Relaxed structures: Pm-3m KMgF3(100) on R-3m RbYS2(11-20)

7 cells of KMgF3(100) on 2 of RbYS2(11-20), with [021] along [2-201]; the film is strained by +1.3% and −3.5% in the plane and +0.9% along its normal. The learned potential PET-MAD placed the film on the substrate, for up to three pairs of terminations. DFT then relaxed up to 6 Å on each side of the interface, with the rest of the substrate held and the rest of the film rigid, and the same atoms of each slab alone.

The interface (105 F, 35 K, 35 Mg, 18 Rb, 36 S and 18 Y atoms), relaxed in r2SCAN+rVV10:
247
Lattice="-4.6736 7.6166 0 -9.3473 -7.6166 0 0 0 50.4" pbc="T T F"
Rb -9.347 -7.615 6.703
Rb -7.01 0.002 6.703
S -6.831 -5.211 6.983
S -9.522 -2.399 6.984
S -4.494 2.405 6.983
S -7.185 5.217 6.984
Y -11.682 -3.805 7.397
Y -4.672 -3.805 7.397
Y -8.178 -3.806 8.902
Rb -10.514 0.002 8.949
Rb -3.504 0.002 8.949
Y -5.841 3.811 8.902
S -10.463 -5.363 9.086
S -5.893 -2.249 9.086
S -8.126 2.254 9.086
S -3.556 5.367 9.086
S -7.001 -5.258 11.058
Y -4.673 -3.807 11.139
S -9.355 -2.358 11.059
Rb -14.017 -0.001 11.096
Rb -7.007 -0.001 11.096
S -4.664 2.359 11.058
Y -2.336 3.81 11.139
S -7.018 5.258 11.059
S -10.516 -5.285 13.096
Y -8.179 -3.808 13.096
S -5.842 -2.332 13.096
Rb -10.516 0 13.096
Rb -3.505 0 13.096
S -8.179 2.332 13.096
Y -5.842 3.808 13.096
S -3.505 5.285 13.096
S -7.011 -5.285 15.119
Y -4.674 -3.808 15.119
S -9.347 -2.332 15.119
Rb -7.011 0 15.119
Rb 0 0 15.119
S -4.674 2.332 15.119
Y -2.337 3.808 15.119
S -7.01 5.285 15.119
S -10.516 -5.285 17.143
Y -8.179 -3.808 17.143
S -5.842 -2.332 17.143
Rb -10.516 0 17.143
Rb -3.505 0 17.143
S -8.179 2.332 17.143
Y -5.842 3.808 17.143
S -3.505 5.285 17.143
S -7.001 -5.301 19.144
Rb -7.012 -0.002 19.098
Y -9.347 3.805 19.088
S -7.024 5.304 19.143
Rb -9.349 -7.609 19.186
Y -11.686 -3.802 19.184
S -9.334 -2.377 19.175
S -4.691 2.385 19.181
S -5.902 -2.318 21.098
S -8.109 2.302 21.107
Rb -10.443 -0.056 21.181
Rb -3.573 0.073 21.173
S -10.573 -5.278 21.278
Y -8.193 -3.885 21.255
Y -5.839 3.899 21.254
S -3.469 5.317 21.267
Y -9.354 3.795 22.867
S -6.786 -5.382 23.112
S -9.376 -2.371 23.136
Rb -6.93 -0.012 23.075
Rb -0.039 0.007 23.134
S -4.63 2.408 23.139
S -7.275 5.388 23.11
Y -11.693 -3.769 23.31
F -10.234 -4.931 24.916
F -3.904 4.998 24.915
F -4.722 -3.771 25.182
Mg -9.039 -3.201 25.532
Mg -5.078 3.28 25.52
Mg -3.595 -2.073 25.583
F -5.441 -1.049 25.56
F -8.709 1.136 25.578
Mg -10.538 2.139 25.587
F -10.879 -2.376 25.818
F -2.747 -0.364 25.836
F -0.059 0.034 25.823
F -7.483 -4.346 25.915
F -8.08 -1.558 25.916
Mg -12.412 -1.142 25.875
F -11.394 0.433 25.86
Mg -1.729 1.209 25.875
F -6.067 1.643 25.872
F -3.261 2.436 25.876
F -6.643 4.421 25.921
Mg -7.081 0.047 25.981
F -3.817 -2.164 27.644
F -10.322 2.246 27.649
F -9.171 -3.338 27.7
K -6.415 -2.713 27.672
K -9.745 -0.543 27.717
K -4.397 0.63 27.703
K -7.716 2.795 27.671
F -4.977 3.409 27.708
K -8.333 -5.954 27.768
F -12.512 -1.206 27.782
F -1.618 1.265 27.783
K -5.804 6.029 27.77
F -7.065 0.052 27.851
K -2.396 3.847 27.888
F -7.392 -4.327 29.711
F -4.734 -3.768 29.73
Mg -9.066 -3.236 29.715
Mg -3.751 -2.133 29.703
F -8.063 -1.609 29.725
F -2.73 -0.5 29.671
F -11.41 0.577 29.669
F -6.076 1.689 29.737
Mg -10.389 2.213 29.702
Mg -5.073 3.314 29.717
F -6.749 4.407 29.713
F -10.071 -4.855 29.82
F -10.733 -2.122 29.754
Mg -12.418 -1.058 29.771
F -5.394 -1.039 29.752
Mg -7.069 0.04 29.786
F -0.058 0.038 29.755
F -8.747 1.117 29.755
Mg -1.72 1.134 29.77
F -3.404 2.199 29.752
F -4.068 4.932 29.823
K -8.405 -5.945 31.74
F -9.073 -3.225 31.74
K -6.402 -2.681 31.74
F -3.732 -2.137 31.74
F -12.411 -1.048 31.74
K -9.741 -0.505 31.74
F -7.07 0.04 31.74
K -4.399 0.584 31.74
F -1.729 1.128 31.74
F -10.408 2.216 31.74
K -7.738 2.76 31.74
F -5.067 3.304 31.74
K -2.396 3.848 31.74
K -5.735 6.024 31.74
F -10.075 -4.857 33.733
F -7.404 -4.313 33.733
F -4.733 -3.769 33.733
Mg -9.073 -3.225 33.733
F -10.742 -2.137 33.733
Mg -3.732 -2.137 33.733
F -8.072 -1.593 33.733
Mg -12.411 -1.048 33.733
F -5.401 -1.048 33.733
F -2.73 -0.504 33.733
Mg -7.07 0.04 33.733
F -0.06 0.04 33.733
F -11.41 0.584 33.733
F -8.739 1.128 33.733
Mg -1.729 1.128 33.733
F -6.069 1.672 33.733
Mg -10.408 2.216 33.733
F -3.398 2.216 33.733
Mg -5.067 3.304 33.733
F -6.736 4.392 33.733
F -4.066 4.936 33.733
K -8.405 -5.945 35.725
F -9.073 -3.225 35.725
K -6.402 -2.681 35.725
F -3.732 -2.137 35.725
F -12.411 -1.048 35.725
K -9.741 -0.505 35.725
F -7.07 0.04 35.725
K -4.399 0.584 35.725
F -1.729 1.128 35.725
F -10.408 2.216 35.725
K -7.738 2.76 35.725
F -5.067 3.304 35.725
K -2.396 3.848 35.725
K -5.735 6.024 35.725
F -10.075 -4.857 37.718
F -7.404 -4.313 37.718
F -4.733 -3.769 37.718
Mg -9.073 -3.225 37.718
F -10.742 -2.137 37.718
Mg -3.732 -2.137 37.718
F -8.072 -1.593 37.718
Mg -12.411 -1.048 37.718
F -5.401 -1.048 37.718
F -2.73 -0.504 37.718
Mg -7.07 0.04 37.718
F -0.06 0.04 37.718
F -11.41 0.584 37.718
F -8.739 1.128 37.718
Mg -1.729 1.128 37.718
F -6.069 1.672 37.718
Mg -10.408 2.216 37.718
F -3.398 2.216 37.718
Mg -5.067 3.304 37.718
F -6.736 4.392 37.718
F -4.066 4.936 37.718
K -8.408 -5.946 39.707
F -9.075 -3.223 39.716
K -6.405 -2.682 39.707
F -3.734 -2.135 39.716
F -12.414 -1.047 39.716
K -9.743 -0.506 39.707
F -7.072 0.041 39.716
K -4.402 0.582 39.707
F -1.731 1.129 39.716
F -10.411 2.217 39.716
K -7.74 2.758 39.707
F -5.069 3.306 39.716
K -2.399 3.846 39.707
K -5.737 6.022 39.707
F -10.076 -4.856 41.704
F -7.405 -4.311 41.708
F -4.735 -3.768 41.704
Mg -9.075 -3.223 41.721
F -10.743 -2.135 41.708
Mg -3.734 -2.135 41.721
F -8.073 -1.592 41.704
Mg -12.413 -1.047 41.721
F -5.402 -1.047 41.708
F -2.732 -0.504 41.704
Mg -7.072 0.041 41.721
F -0.06 0.041 41.708
F -11.412 0.584 41.704
F -8.74 1.129 41.708
Mg -1.731 1.129 41.721
F -6.07 1.672 41.704
Mg -10.41 2.217 41.721
F -3.399 2.217 41.708
Mg -5.069 3.305 41.721
F -6.737 4.394 41.708
F -4.067 4.936 41.704
K -8.406 -5.942 43.65
F -9.076 -3.221 43.713
K -6.403 -2.678 43.65
F -3.735 -2.133 43.713
F -12.415 -1.045 43.713
K -9.741 -0.502 43.65
F -7.073 0.043 43.713
K -4.4 0.587 43.65
F -1.732 1.131 43.713
F -10.412 2.219 43.713
K -7.738 2.763 43.65
F -5.07 3.307 43.713
K -2.397 3.851 43.65
K -5.735 6.027 43.65

The strained slab of Pm-3m KMgF3(100) alone (105 F, 35 K and 35 Mg atoms), relaxed in r2SCAN+rVV10:
175
Lattice="-4.6736 7.6166 0 -9.3473 -7.6166 0 0 0 32" pbc="T T F"
F -10.081 -4.848 6.959
F -4.74 -3.76 6.957
F -8.078 -1.584 6.956
F -2.736 -0.497 6.956
F -11.416 0.591 6.956
F -6.076 1.681 6.961
F -4.074 4.945 6.952
F -7.41 -4.307 7.076
Mg -9.078 -3.217 7.14
F -10.75 -2.131 7.077
Mg -3.739 -2.129 7.14
Mg -12.417 -1.042 7.138
F -5.408 -1.042 7.078
Mg -7.075 0.047 7.138
F -0.065 0.046 7.078
F -8.744 1.135 7.077
Mg -1.734 1.135 7.139
Mg -10.413 2.223 7.138
F -3.404 2.222 7.077
Mg -5.072 3.312 7.139
F -6.743 4.399 7.08
K -8.41 -5.938 9.036
K -6.407 -2.674 9.033
K -9.747 -0.497 9.033
K -4.407 0.593 9.04
K -7.741 2.765 9.031
K -2.401 3.856 9.033
K -5.741 6.033 9.033
F -9.079 -3.217 9.088
F -3.738 -2.128 9.088
F -12.418 -1.047 9.088
F -7.077 0.044 9.088
F -1.735 1.133 9.088
F -10.413 2.221 9.087
F -5.071 3.312 9.088
F -10.08 -4.851 11.073
F -7.409 -4.309 11.075
F -4.739 -3.764 11.074
Mg -9.077 -3.22 11.084
F -10.746 -2.132 11.075
Mg -3.735 -2.132 11.084
F -8.076 -1.588 11.076
Mg -12.415 -1.044 11.084
F -5.405 -1.044 11.076
F -2.735 -0.5 11.075
Mg -7.074 0.044 11.084
F -0.064 0.044 11.075
F -11.415 0.589 11.072
F -8.743 1.132 11.076
Mg -1.733 1.132 11.084
F -6.072 1.676 11.072
Mg -10.412 2.221 11.083
F -3.403 2.219 11.075
Mg -5.07 3.309 11.084
F -6.741 4.395 11.075
F -4.069 4.94 11.076
K -8.41 -5.941 13.075
F -9.078 -3.221 13.075
K -6.407 -2.677 13.075
F -3.736 -2.133 13.075
F -12.416 -1.045 13.075
K -9.745 -0.501 13.075
F -7.074 0.043 13.075
K -4.404 0.587 13.075
F -1.733 1.132 13.075
F -10.413 2.22 13.075
K -7.742 2.764 13.075
F -5.072 3.308 13.075
K -2.401 3.852 13.075
K -5.739 6.028 13.075
F -10.079 -4.853 15.068
F -7.408 -4.309 15.068
F -4.738 -3.765 15.068
Mg -9.078 -3.221 15.068
F -10.747 -2.133 15.068
Mg -3.736 -2.133 15.068
F -8.076 -1.589 15.068
Mg -12.416 -1.045 15.068
F -5.405 -1.045 15.068
F -2.735 -0.501 15.068
Mg -7.074 0.043 15.068
F -0.064 0.043 15.068
F -11.414 0.588 15.068
F -8.744 1.132 15.068
Mg -1.733 1.132 15.068
F -6.073 1.676 15.068
Mg -10.413 2.22 15.068
F -3.402 2.22 15.068
Mg -5.072 3.308 15.068
F -6.741 4.396 15.068
F -4.07 4.94 15.068
K -8.41 -5.941 17.06
F -9.078 -3.221 17.06
K -6.407 -2.677 17.06
F -3.736 -2.133 17.06
F -12.416 -1.045 17.06
K -9.745 -0.501 17.06
F -7.074 0.043 17.06
K -4.404 0.587 17.06
F -1.733 1.132 17.06
F -10.413 2.22 17.06
K -7.742 2.764 17.06
F -5.072 3.308 17.06
K -2.401 3.852 17.06
K -5.739 6.028 17.06
F -10.079 -4.853 19.053
F -7.408 -4.309 19.053
F -4.738 -3.765 19.053
Mg -9.078 -3.221 19.053
F -10.747 -2.133 19.053
Mg -3.736 -2.133 19.053
F -8.076 -1.589 19.053
Mg -12.416 -1.045 19.053
F -5.405 -1.045 19.053
F -2.735 -0.501 19.053
Mg -7.074 0.043 19.053
F -0.064 0.043 19.053
F -11.414 0.588 19.053
F -8.744 1.132 19.053
Mg -1.733 1.132 19.053
F -6.073 1.676 19.053
Mg -10.413 2.22 19.053
F -3.402 2.22 19.053
Mg -5.072 3.308 19.053
F -6.741 4.396 19.053
F -4.07 4.94 19.053
K -8.412 -5.943 21.042
K -6.409 -2.678 21.042
K -9.748 -0.502 21.042
K -4.407 0.586 21.042
K -7.745 2.762 21.042
K -2.403 3.85 21.042
K -5.742 6.026 21.042
F -9.08 -3.219 21.05
F -3.738 -2.131 21.05
F -12.418 -1.043 21.05
F -7.077 0.045 21.05
F -1.735 1.133 21.05
F -10.415 2.221 21.05
F -5.074 3.309 21.05
F -10.081 -4.852 23.039
F -7.409 -4.307 23.043
F -4.739 -3.764 23.039
F -10.747 -2.131 23.043
F -8.078 -1.588 23.039
F -5.406 -1.043 23.043
F -2.736 -0.5 23.039
F -0.065 0.045 23.043
F -11.416 0.588 23.039
F -8.744 1.133 23.043
F -6.075 1.676 23.039
F -3.403 2.221 23.043
F -6.741 4.397 23.043
F -4.072 4.94 23.039
Mg -9.079 -3.219 23.056
Mg -3.738 -2.131 23.056
Mg -12.418 -1.043 23.056
Mg -7.076 0.045 23.056
Mg -1.735 1.133 23.056
Mg -10.415 2.221 23.056
Mg -5.073 3.309 23.056
K -8.41 -5.938 24.985
F -9.081 -3.217 25.048
K -6.407 -2.674 24.985
F -3.739 -2.129 25.048
F -12.419 -1.041 25.048
K -9.746 -0.498 24.985
F -7.078 0.047 25.048
K -4.404 0.59 24.985
F -1.736 1.135 25.048
F -10.416 2.223 25.048
K -7.743 2.767 24.985
F -5.075 3.311 25.048
K -2.401 3.855 24.985
K -5.74 6.031 24.985

The interface (105 F, 35 K, 35 Mg, 18 Rb, 36 S and 18 Y atoms), relaxed in r2SCAN+rVV10:
247
Lattice="-4.6736 7.6166 0 -9.3473 -7.6166 0 0 0 51.2" pbc="T T F"
Rb -9.347 -7.615 6.862
Rb -7.01 0.002 6.862
S -6.831 -5.211 7.142
S -9.522 -2.399 7.143
S -4.494 2.405 7.142
S -7.185 5.217 7.143
Y -11.682 -3.805 7.557
Y -4.672 -3.805 7.557
Y -8.178 -3.806 9.061
Rb -10.514 0.002 9.108
Rb -3.504 0.002 9.108
Y -5.841 3.811 9.061
S -10.463 -5.363 9.245
S -5.893 -2.249 9.245
S -8.126 2.254 9.245
S -3.556 5.367 9.245
S -7.001 -5.258 11.217
S -9.355 -2.358 11.218
S -4.664 2.359 11.217
S -7.018 5.258 11.218
Y -4.673 -3.807 11.299
Rb -14.017 -0.001 11.255
Rb -7.007 -0.001 11.255
Y -2.336 3.81 11.299
S -10.516 -5.285 13.255
Y -8.179 -3.808 13.255
S -5.842 -2.332 13.255
Rb -10.516 0 13.255
Rb -3.505 0 13.255
S -8.179 2.332 13.255
Y -5.842 3.808 13.255
S -3.505 5.285 13.255
S -7.011 -5.285 15.279
Y -4.674 -3.808 15.279
S -9.347 -2.332 15.279
Rb -7.011 0 15.279
Rb 0 0 15.279
S -4.674 2.332 15.279
Y -2.337 3.808 15.279
S -7.01 5.285 15.279
S -10.516 -5.285 17.302
Y -8.179 -3.808 17.302
S -5.842 -2.332 17.302
Rb -10.516 0 17.302
Rb -3.505 0 17.302
S -8.179 2.332 17.302
Y -5.842 3.808 17.302
S -3.505 5.285 17.302
S -7.013 -5.27 19.302
Y -11.687 -3.793 19.288
S -9.354 -2.35 19.303
Rb -6.985 -0.048 19.313
Rb -0.029 0.042 19.315
S -4.671 2.358 19.323
Y -9.354 3.787 19.288
S -7.021 5.253 19.324
Rb -10.521 -0.01 21.313
Rb -3.507 -0.009 21.323
S -8.094 2.18 21.337
S -3.607 5.421 21.345
S -10.561 -5.246 21.377
Y -8.189 -3.807 21.443
S -5.812 -2.383 21.379
Y -5.852 3.804 21.435
Y -11.755 -3.608 23.181
Y -9.301 3.578 23.176
S -6.944 -5.359 23.252
S -9.44 -2.275 23.272
S -4.502 2.346 23.315
S -7.212 5.244 23.32
Rb -6.717 -0.142 23.474
Rb -0.258 0.159 23.474
F -8.896 3.155 25.361
F -2.837 4.368 25.366
K -5.911 3.747 25.811
K -4.434 -1.69 26.142
K -2.699 1.484 26.103
K -6.71 -5.036 26.227
K -9.726 -2.775 26.232
F -5.41 0.781 26.227
F -9.351 -5.722 26.257
F -7.106 -2.114 26.279
F -1.726 -0.995 26.257
F -10.584 -0.101 26.346
K -8.059 0.419 26.337
K -13.107 -0.661 26.357
F -4.239 2.644 27.993
F -7.562 4.771 28.026
F -6.947 2.122 28.142
Mg -9.272 -5.558 28.207
F -10.953 -4.458 28.184
F -8.235 -3.913 28.198
F -5.517 -3.369 28.201
Mg -7.197 -2.268 28.219
F -11.581 -1.78 28.242
Mg -1.868 -1.191 28.176
F -3.566 -0.097 28.218
Mg -5.263 0.992 28.157
F -9.564 1.573 28.226
F -4.854 5.286 28.16
F -8.896 -1.185 28.309
Mg -10.576 -0.102 28.264
F -12.251 0.98 28.31
Mg -8.571 3.189 28.329
Mg -3.225 4.218 28.327
F -6.25 -0.62 28.426
F -0.872 0.416 28.429
F -9.251 -5.489 30.241
K -6.597 -4.992 30.235
K -9.878 -2.834 30.235
F -7.224 -2.332 30.244
K -4.575 -1.693 30.232
F -1.916 -1.283 30.214
F -10.573 -0.101 30.248
F -5.213 1.084 30.207
K -2.552 1.489 30.231
K -5.901 3.705 30.227
K -13.256 -0.632 30.256
K -7.89 0.427 30.253
F -8.546 3.195 30.255
F -3.253 4.203 30.253
Mg -9.239 -5.544 32.239
F -10.908 -4.456 32.239
F -8.237 -3.912 32.239
F -5.567 -3.367 32.239
Mg -7.236 -2.279 32.239
F -11.576 -1.735 32.239
F -8.905 -1.191 32.239
Mg -1.894 -1.191 32.239
F -6.234 -0.647 32.239
Mg -10.574 -0.103 32.239
F -3.564 -0.103 32.239
F -0.893 0.441 32.239
F -12.243 0.985 32.239
Mg -5.233 0.985 32.239
F -9.573 1.529 32.239
F -6.902 2.073 32.239
F -4.231 2.617 32.239
Mg -8.571 3.161 32.239
Mg -3.23 4.249 32.239
F -7.57 4.793 32.239
F -4.899 5.337 32.239
F -9.239 -5.544 34.231
K -6.568 -5 34.231
K -9.906 -2.823 34.231
F -7.236 -2.279 34.231
K -4.565 -1.735 34.231
F -1.894 -1.191 34.231
K -13.245 -0.647 34.231
F -10.574 -0.103 34.231
K -7.903 0.441 34.231
F -5.233 0.985 34.231
K -2.562 1.529 34.231
F -8.571 3.161 34.231
K -5.901 3.705 34.231
F -3.23 4.249 34.231
Mg -9.239 -5.544 36.224
F -10.908 -4.456 36.224
F -8.237 -3.912 36.224
F -5.567 -3.367 36.224
Mg -7.236 -2.279 36.224
F -11.576 -1.735 36.224
F -8.905 -1.191 36.224
Mg -1.894 -1.191 36.224
F -6.234 -0.647 36.224
Mg -10.574 -0.103 36.224
F -3.564 -0.103 36.224
F -0.893 0.441 36.224
F -12.243 0.985 36.224
Mg -5.233 0.985 36.224
F -9.573 1.529 36.224
F -6.902 2.073 36.224
F -4.231 2.617 36.224
Mg -8.571 3.161 36.224
Mg -3.23 4.249 36.224
F -7.57 4.793 36.224
F -4.899 5.337 36.224
F -9.239 -5.544 38.216
K -6.568 -5 38.216
K -9.906 -2.823 38.216
F -7.236 -2.279 38.216
K -4.565 -1.735 38.216
F -1.894 -1.191 38.216
K -13.245 -0.647 38.216
F -10.574 -0.103 38.216
K -7.903 0.441 38.216
F -5.233 0.985 38.216
K -2.562 1.529 38.216
F -8.571 3.161 38.216
K -5.901 3.705 38.216
F -3.23 4.249 38.216
Mg -9.238 -5.543 40.208
F -10.908 -4.456 40.216
F -8.238 -3.911 40.218
F -5.567 -3.367 40.216
Mg -7.235 -2.279 40.208
F -11.576 -1.734 40.218
F -8.905 -1.191 40.216
Mg -1.893 -1.19 40.208
F -6.235 -0.646 40.218
Mg -10.573 -0.102 40.208
F -3.564 -0.103 40.216
F -0.894 0.442 40.218
F -12.243 0.985 40.216
Mg -5.232 0.986 40.208
F -9.573 1.53 40.218
F -6.902 2.073 40.216
F -4.232 2.618 40.218
Mg -8.57 3.162 40.208
Mg -3.229 4.25 40.208
F -7.57 4.794 40.218
F -4.899 5.337 40.216
F -9.24 -5.542 42.203
F -7.237 -2.278 42.203
F -1.896 -1.19 42.203
F -10.575 -0.102 42.203
F -5.234 0.986 42.203
F -8.572 3.163 42.203
F -3.231 4.251 42.203
K -6.57 -4.998 42.253
K -9.908 -2.822 42.253
K -4.567 -1.733 42.253
K -13.246 -0.645 42.253
K -7.905 0.443 42.253
K -2.564 1.531 42.253
K -5.902 3.707 42.253
Mg -9.24 -5.542 44.152
F -10.908 -4.454 44.207
F -5.567 -3.366 44.207
Mg -7.237 -2.278 44.152
F -8.905 -1.19 44.207
Mg -1.896 -1.19 44.152
Mg -10.575 -0.102 44.152
F -3.564 -0.102 44.207
F -12.244 0.986 44.207
Mg -5.234 0.986 44.152
F -6.902 2.075 44.207
Mg -8.572 3.163 44.152
Mg -3.231 4.251 44.152
F -4.899 5.339 44.207
F -8.242 -3.909 44.338
F -11.581 -1.732 44.338
F -6.239 -0.644 44.338
F -0.898 0.444 44.338
F -9.577 1.532 44.338
F -4.236 2.62 44.338
F -7.574 4.796 44.338

The strained slab of Pm-3m KMgF3(100) alone (105 F, 35 K and 35 Mg atoms), relaxed in r2SCAN+rVV10:
175
Lattice="-4.6736 7.6166 0 -9.3473 -7.6166 0 0 0 32" pbc="T T F"
F -9.25 -5.552 6.954
K -6.581 -5.005 7.019
K -9.916 -2.832 7.018
F -7.247 -2.289 6.954
K -4.574 -1.746 7.018
F -1.907 -1.201 6.954
K -13.256 -0.655 7.018
F -10.585 -0.113 6.954
K -7.914 0.432 7.017
F -5.244 0.976 6.954
K -2.574 1.521 7.018
F -8.583 3.152 6.954
K -5.911 3.697 7.017
F -3.241 4.24 6.955
Mg -9.25 -5.553 8.939
Mg -7.247 -2.289 8.939
Mg -1.906 -1.201 8.939
Mg -10.585 -0.113 8.938
Mg -5.244 0.976 8.939
Mg -8.582 3.152 8.939
Mg -3.241 4.24 8.939
F -10.919 -4.465 8.958
F -8.249 -3.921 8.963
F -5.578 -3.377 8.958
F -11.587 -1.745 8.964
F -8.916 -1.2 8.957
F -6.245 -0.657 8.964
F -3.574 -0.112 8.958
F -0.904 0.431 8.963
F -12.254 0.976 8.957
F -9.584 1.52 8.964
F -6.913 2.063 8.957
F -4.243 2.608 8.964
F -7.581 4.784 8.963
F -4.91 5.328 8.957
F -9.25 -5.553 10.949
F -7.247 -2.289 10.949
F -1.906 -1.201 10.949
F -10.585 -0.113 10.949
F -5.244 0.975 10.949
F -8.582 3.151 10.949
F -3.241 4.24 10.949
K -6.578 -5.012 10.959
K -9.917 -2.833 10.959
K -4.577 -1.743 10.958
K -13.256 -0.659 10.958
K -7.915 0.433 10.958
K -2.573 1.518 10.959
K -5.911 3.696 10.959
Mg -9.25 -5.554 12.948
F -10.919 -4.466 12.948
F -8.248 -3.921 12.948
F -5.577 -3.377 12.948
Mg -7.247 -2.289 12.948
F -11.586 -1.745 12.948
F -8.916 -1.201 12.948
Mg -1.905 -1.201 12.948
F -6.245 -0.657 12.948
Mg -10.585 -0.113 12.948
F -3.574 -0.113 12.948
F -0.904 0.431 12.948
F -12.254 0.975 12.948
Mg -5.244 0.975 12.948
F -9.583 1.519 12.948
F -6.913 2.063 12.948
F -4.242 2.607 12.948
Mg -8.582 3.151 12.948
Mg -3.241 4.239 12.948
F -7.58 4.783 12.948
F -4.91 5.327 12.948
F -9.25 -5.554 14.941
K -6.579 -5.01 14.941
K -9.917 -2.833 14.941
F -7.247 -2.289 14.941
K -4.576 -1.745 14.941
F -1.905 -1.201 14.941
K -13.255 -0.657 14.941
F -10.585 -0.113 14.941
K -7.914 0.431 14.941
F -5.244 0.975 14.941
K -2.573 1.519 14.941
F -8.582 3.151 14.941
K -5.911 3.695 14.941
F -3.241 4.239 14.941
Mg -9.25 -5.554 16.933
F -10.919 -4.466 16.933
F -8.248 -3.921 16.933
F -5.577 -3.377 16.933
Mg -7.247 -2.289 16.933
F -11.586 -1.745 16.933
F -8.916 -1.201 16.933
Mg -1.905 -1.201 16.933
F -6.245 -0.657 16.933
Mg -10.585 -0.113 16.933
F -3.574 -0.113 16.933
F -0.904 0.431 16.933
F -12.254 0.975 16.933
Mg -5.244 0.975 16.933
F -9.583 1.519 16.933
F -6.913 2.063 16.933
F -4.242 2.607 16.933
Mg -8.582 3.151 16.933
Mg -3.241 4.239 16.933
F -7.58 4.783 16.933
F -4.91 5.327 16.933
F -9.25 -5.554 18.926
K -6.579 -5.01 18.926
K -9.917 -2.833 18.926
F -7.247 -2.289 18.926
K -4.576 -1.745 18.926
F -1.905 -1.201 18.926
K -13.255 -0.657 18.926
F -10.585 -0.113 18.926
K -7.914 0.431 18.926
F -5.244 0.975 18.926
K -2.573 1.519 18.926
F -8.582 3.151 18.926
K -5.911 3.695 18.926
F -3.241 4.239 18.926
Mg -9.248 -5.553 20.917
F -10.919 -4.466 20.925
F -8.249 -3.921 20.927
F -5.577 -3.377 20.925
Mg -7.245 -2.288 20.917
F -11.587 -1.744 20.927
F -8.916 -1.201 20.925
Mg -1.904 -1.2 20.917
F -6.246 -0.656 20.927
Mg -10.584 -0.112 20.917
F -3.574 -0.113 20.925
F -0.904 0.432 20.927
F -12.254 0.975 20.925
Mg -5.243 0.976 20.917
F -9.584 1.52 20.927
F -6.913 2.063 20.925
F -4.243 2.608 20.927
Mg -8.581 3.152 20.917
Mg -3.24 4.24 20.917
F -7.581 4.784 20.927
F -4.91 5.327 20.925
F -9.251 -5.552 22.912
F -7.248 -2.288 22.912
F -1.906 -1.2 22.912
F -10.586 -0.112 22.912
F -5.245 0.977 22.912
F -8.583 3.153 22.912
F -3.242 4.241 22.912
K -6.58 -5.008 22.962
K -9.919 -2.832 22.962
K -4.577 -1.744 22.962
K -13.257 -0.655 22.962
K -7.916 0.433 22.962
K -2.574 1.521 22.962
K -5.913 3.697 22.962
Mg -9.251 -5.552 24.861
F -10.919 -4.464 24.916
F -5.578 -3.376 24.916
Mg -7.248 -2.288 24.861
F -8.916 -1.2 24.916
Mg -1.906 -1.2 24.861
Mg -10.586 -0.112 24.861
F -3.575 -0.112 24.916
F -12.254 0.977 24.916
Mg -5.245 0.976 24.861
F -6.913 2.065 24.916
Mg -8.583 3.153 24.861
Mg -3.242 4.241 24.861
F -4.91 5.329 24.916
F -8.253 -3.919 25.047
F -11.591 -1.742 25.047
F -6.25 -0.654 25.047
F -0.909 0.434 25.047
F -9.588 1.522 25.047
F -4.247 2.61 25.047
F -7.585 4.786 25.047
